Relaxed structures from a DFT study of HF adsorbed on Ru(0001), with a full layer of H in fcc hollows

They can include metastable forms and reference structures, such as a clean host or a free molecule. Learned potentials proposed many of the starting structures, and made any amorphous part.

A slab (FH17Ru64), relaxed in r2SCAN+rVV10 with the first 32 atoms held:
82
Lattice="10.788 0 0 -5.394 9.3427 0 0 0 24" pbc="T T F"
Ru 0 1.557 5
Ru 2.697 1.557 5
Ru 5.394 1.557 5
Ru 8.091 1.557 5
Ru -1.349 3.893 5
Ru 1.349 3.893 5
Ru 4.045 3.893 5
Ru 6.743 3.893 5
Ru -2.697 6.229 5
Ru 0 6.229 5
Ru 2.697 6.229 5
Ru 5.394 6.229 5
Ru -4.045 8.564 5
Ru -1.349 8.564 5
Ru 1.349 8.564 5
Ru 4.045 8.564 5
Ru 1.349 0.779 7.126
Ru 4.045 0.779 7.126
Ru 6.743 0.779 7.126
Ru 9.44 0.779 7.126
Ru 0 3.114 7.126
Ru 2.697 3.114 7.126
Ru 5.394 3.114 7.126
Ru 8.091 3.114 7.126
Ru -1.349 5.45 7.126
Ru 1.349 5.45 7.126
Ru 4.045 5.45 7.126
Ru 6.743 5.45 7.126
Ru -2.697 7.786 7.126
Ru 0 7.786 7.126
Ru 2.697 7.786 7.126
Ru 5.394 7.786 7.126
Ru 0.005 1.554 9.233
Ru 2.702 1.555 9.231
Ru 5.399 1.554 9.232
Ru 8.096 1.554 9.234
Ru -1.343 3.89 9.23
Ru 1.354 3.89 9.233
Ru 4.051 3.89 9.232
Ru 6.747 3.89 9.234
Ru -2.692 6.226 9.233
Ru 0.005 6.226 9.232
Ru 2.702 6.226 9.233
Ru 5.399 6.226 9.233
Ru -4.04 8.562 9.232
Ru -1.344 8.561 9.231
Ru 1.354 8.562 9.232
Ru 4.051 8.561 9.233
Ru 1.356 0.774 11.337
Ru 4.053 0.774 11.342
Ru 6.753 0.774 11.337
Ru 9.448 0.774 11.338
Ru 0.007 3.111 11.337
Ru 2.701 3.113 11.334
Ru 5.403 3.113 11.337
Ru 8.1 3.111 11.336
Ru -1.341 5.445 11.337
Ru 1.356 5.446 11.337
Ru 4.054 5.445 11.337
Ru 6.75 5.446 11.338
Ru -2.69 7.781 11.337
Ru 0.008 7.777 11.334
Ru 2.705 7.782 11.338
Ru 5.402 7.782 11.337
H 2.716 0 12.376
H -1.338 2.33 12.373
H 1.356 2.331 12.371
H 4.047 2.321 12.369
H 6.763 2.335 12.368
H -2.687 4.667 12.373
H 0.01 4.666 12.373
H 2.707 4.666 12.374
H 5.405 4.665 12.375
H -4.034 7.002 12.373
H -1.339 6.998 12.372
H 1.359 7.002 12.373
H 4.056 7.001 12.372
H -5.383 9.338 12.374
H 0 9.334 12.368
H 2.707 9.338 12.375
H 5.148 1.426 13.945
F 5.39 1.536 14.834

A slab (FH17Ru64), relaxed in r2SCAN+rVV10 with the first 32 atoms held:
82
Lattice="10.788 0 0 -5.394 9.3427 0 0 0 24" pbc="T T F"
Ru 0 1.557 5
Ru 2.697 1.557 5
Ru 5.394 1.557 5
Ru 8.091 1.557 5
Ru -1.349 3.893 5
Ru 1.349 3.893 5
Ru 4.045 3.893 5
Ru 6.743 3.893 5
Ru -2.697 6.229 5
Ru 0 6.229 5
Ru 2.697 6.229 5
Ru 5.394 6.229 5
Ru -4.045 8.564 5
Ru -1.349 8.564 5
Ru 1.349 8.564 5
Ru 4.045 8.564 5
Ru 1.349 0.779 7.126
Ru 4.045 0.779 7.126
Ru 6.743 0.779 7.126
Ru 9.44 0.779 7.126
Ru 0 3.114 7.126
Ru 2.697 3.114 7.126
Ru 5.394 3.114 7.126
Ru 8.091 3.114 7.126
Ru -1.349 5.45 7.126
Ru 1.349 5.45 7.126
Ru 4.045 5.45 7.126
Ru 6.743 5.45 7.126
Ru -2.697 7.786 7.126
Ru 0 7.786 7.126
Ru 2.697 7.786 7.126
Ru 5.394 7.786 7.126
Ru 0.005 1.554 9.232
Ru 2.702 1.554 9.232
Ru 5.399 1.554 9.232
Ru 8.096 1.554 9.233
Ru -1.344 3.89 9.232
Ru 1.354 3.89 9.232
Ru 4.05 3.89 9.232
Ru 6.748 3.89 9.232
Ru -2.692 6.226 9.232
Ru 0.005 6.226 9.233
Ru 2.702 6.226 9.233
Ru 5.399 6.226 9.233
Ru -4.041 8.562 9.232
Ru -1.343 8.562 9.232
Ru 1.353 8.562 9.233
Ru 4.051 8.562 9.233
Ru 1.355 0.773 11.34
Ru 4.055 0.773 11.338
Ru 6.75 0.774 11.338
Ru 9.447 0.774 11.337
Ru 0.003 3.113 11.334
Ru 2.705 3.112 11.339
Ru 5.405 3.112 11.335
Ru 8.098 3.11 11.337
Ru -1.341 5.446 11.337
Ru 1.356 5.446 11.337
Ru 4.053 5.446 11.337
Ru 6.75 5.445 11.337
Ru -2.689 7.777 11.335
Ru 0.008 7.782 11.337
Ru 2.705 7.781 11.338
Ru 5.402 7.782 11.337
H -1.34 2.33 12.373
H 1.354 2.332 12.368
H 4.061 2.335 12.368
H 6.754 2.33 12.373
H -2.687 4.666 12.373
H 0.009 4.667 12.373
H 2.707 4.662 12.376
H 5.405 4.667 12.373
H -4.035 7 12.373
H -1.338 7 12.373
H 1.358 7.001 12.373
H 4.056 7.001 12.373
H -5.38 9.339 12.376
H -2.689 9.331 12.369
H 0.008 9.338 12.375
H 2.707 9.338 12.373
H 2.636 1.581 13.918
F 2.707 1.566 14.843

A slab (FH17Ru64), relaxed in rev-vdW-DF2 with the first 32 atoms held:
82
Lattice="10.8452 0 0 -5.4226 9.3922 0 0 0 24.1272" pbc="T T F"
Ru 0 1.565 5.027
Ru 2.711 1.565 5.027
Ru 5.423 1.565 5.027
Ru 8.134 1.565 5.027
Ru -1.356 3.914 5.027
Ru 1.356 3.914 5.027
Ru 4.066 3.914 5.027
Ru 6.779 3.914 5.027
Ru -2.711 6.262 5.027
Ru 0 6.262 5.027
Ru 2.711 6.262 5.027
Ru 5.423 6.262 5.027
Ru -4.066 8.609 5.027
Ru -1.356 8.609 5.027
Ru 1.356 8.609 5.027
Ru 4.066 8.609 5.027
Ru 1.356 0.783 7.164
Ru 4.066 0.783 7.164
Ru 6.779 0.783 7.164
Ru 9.49 0.783 7.164
Ru 0 3.131 7.164
Ru 2.711 3.131 7.164
Ru 5.423 3.131 7.164
Ru 8.134 3.131 7.164
Ru -1.356 5.479 7.164
Ru 1.356 5.479 7.164
Ru 4.066 5.479 7.164
Ru 6.779 5.479 7.164
Ru -2.711 7.827 7.164
Ru 0 7.827 7.164
Ru 2.711 7.827 7.164
Ru 5.423 7.827 7.164
Ru 0.005 1.563 9.28
Ru 2.717 1.562 9.281
Ru 5.428 1.562 9.281
Ru 8.139 1.562 9.28
Ru -1.35 3.911 9.28
Ru 1.361 3.911 9.28
Ru 4.072 3.911 9.28
Ru 6.783 3.911 9.281
Ru -2.706 6.259 9.281
Ru 0.005 6.259 9.281
Ru 2.716 6.259 9.281
Ru 5.428 6.259 9.28
Ru -4.062 8.607 9.281
Ru -1.35 8.607 9.281
Ru 1.361 8.607 9.281
Ru 4.072 8.607 9.281
Ru 1.364 0.778 11.396
Ru 4.074 0.779 11.396
Ru 6.785 0.779 11.396
Ru 9.496 0.778 11.398
Ru 0.007 3.128 11.398
Ru 2.722 3.129 11.393
Ru 5.429 3.127 11.396
Ru 8.136 3.13 11.393
Ru -1.349 5.475 11.396
Ru 1.362 5.475 11.396
Ru 4.074 5.475 11.395
Ru 6.785 5.475 11.396
Ru -2.704 7.823 11.396
Ru 0.007 7.823 11.396
Ru 2.718 7.823 11.396
Ru 5.43 7.82 11.393
H -1.349 2.346 12.436
H 1.369 2.349 12.436
H 4.077 2.343 12.441
H 6.786 2.343 12.44
H -2.703 4.692 12.44
H 0.009 4.687 12.442
H 2.722 4.692 12.44
H 5.431 4.691 12.44
H -4.058 7.039 12.441
H -1.347 7.039 12.44
H 1.365 7.039 12.441
H 4.076 7.038 12.44
H -5.416 9.38 12.436
H -2.703 9.388 12.442
H 0.01 9.387 12.441
H 2.724 9.389 12.442
H -0.13 1.675 14.054
F -0.045 1.611 14.987

A slab (FH17Ru64), relaxed in vdW-DF2 with the first 32 atoms held:
82
Lattice="11.1785 0 0 -5.5893 9.6809 0 0 0 24.8688" pbc="T T F"
Ru 0 1.613 5.181
Ru 2.795 1.613 5.181
Ru 5.589 1.613 5.181
Ru 8.384 1.613 5.181
Ru -1.398 4.034 5.181
Ru 1.398 4.034 5.181
Ru 4.191 4.034 5.181
Ru 6.987 4.034 5.181
Ru -2.795 6.455 5.181
Ru 0 6.455 5.181
Ru 2.795 6.455 5.181
Ru 5.589 6.455 5.181
Ru -4.191 8.874 5.181
Ru -1.398 8.874 5.181
Ru 1.398 8.874 5.181
Ru 4.191 8.874 5.181
Ru 1.398 0.807 7.384
Ru 4.191 0.807 7.384
Ru 6.987 0.807 7.384
Ru 9.782 0.807 7.384
Ru 0 3.227 7.384
Ru 2.795 3.227 7.384
Ru 5.589 3.227 7.384
Ru 8.384 3.227 7.384
Ru -1.398 5.647 7.384
Ru 1.398 5.647 7.384
Ru 4.191 5.647 7.384
Ru 6.987 5.647 7.384
Ru -2.795 8.068 7.384
Ru 0 8.068 7.384
Ru 2.795 8.068 7.384
Ru 5.589 8.068 7.384
Ru 0.006 1.611 9.565
Ru 2.8 1.61 9.566
Ru 5.595 1.61 9.566
Ru 8.389 1.61 9.565
Ru -1.392 4.031 9.564
Ru 1.403 4.031 9.566
Ru 4.198 4.031 9.565
Ru 6.993 4.03 9.568
Ru -2.789 6.451 9.567
Ru 0.005 6.451 9.566
Ru 2.8 6.451 9.566
Ru 5.595 6.451 9.565
Ru -4.186 8.871 9.566
Ru -1.392 8.871 9.566
Ru 1.403 8.871 9.566
Ru 4.197 8.871 9.566
Ru 1.406 0.802 11.745
Ru 4.198 0.803 11.748
Ru 6.992 0.803 11.746
Ru 9.787 0.8 11.746
Ru 0.008 3.225 11.747
Ru 2.803 3.223 11.746
Ru 5.594 3.223 11.747
Ru 8.386 3.226 11.744
Ru -1.391 5.645 11.746
Ru 1.404 5.645 11.746
Ru 4.199 5.644 11.746
Ru 6.992 5.645 11.747
Ru -2.788 8.064 11.747
Ru 0.006 8.064 11.747
Ru 2.8 8.063 11.746
Ru 5.596 8.063 11.746
H -1.384 2.415 12.773
H 1.403 2.422 12.765
H 4.197 2.417 12.769
H 6.992 2.418 12.768
H -2.791 4.838 12.768
H 0.008 4.834 12.768
H 2.802 4.838 12.767
H 5.595 4.838 12.768
H -4.186 7.258 12.769
H -1.391 7.257 12.768
H 1.404 7.257 12.769
H 4.198 7.256 12.767
H -5.587 9.675 12.766
H -2.788 9.677 12.77
H 0.007 9.678 12.768
H 2.804 9.678 12.769
H -0.838 2.212 14.597
F -0.559 2.092 15.486
